Relaxed surfaces of Zn2I5Cl (C2)

Miller indices refer to the conventional cell with roughly a = 12.0 Å, b = 6.2 Å, c = 9.7 Å, beta = 116.3°. A slab's termination, or an adsorbate's site, needn't be the most stable one. Unless it was free, the lattice is the bulk crystal's, which may come from another functional.

A (11-2) slab (3 Cl, 15 I and 6 Zn atoms), relaxed in r2SCAN with the first 14 atoms held:
24
Lattice="6.8176 0 0 3.0957 12.62 0 0 0 25.3996" pbc="T T F"
I 5.005 1.38 10.604
I 2.699 3.204 10.741
I 4.406 11.637 10.725
I 7.191 5.003 10.899
I 3.941 7.193 10.928
Cl 7.336 9.075 11.119
Zn 5.139 9.355 11.768
Zn 8.33 7.141 11.892
I 4.924 9.631 14.364
I 8.047 7.267 14.484
I 9.435 11.455 14.5
I 4.014 0.633 14.659
I 0.765 2.823 14.688
Cl 4.159 4.706 14.878
I 6.787 11.646 6.863
I 3.399 9.234 7.175
Cl 0.405 0.763 7.44
Zn 4.45 11.28 8.087
Zn 5.197 0.407 8.272
Zn 1.981 4.973 15.454
Zn 5.124 2.781 15.708
I 4.607 2.945 18.226
I 2.164 5.013 18.176
I 6.838 6.8 18.384
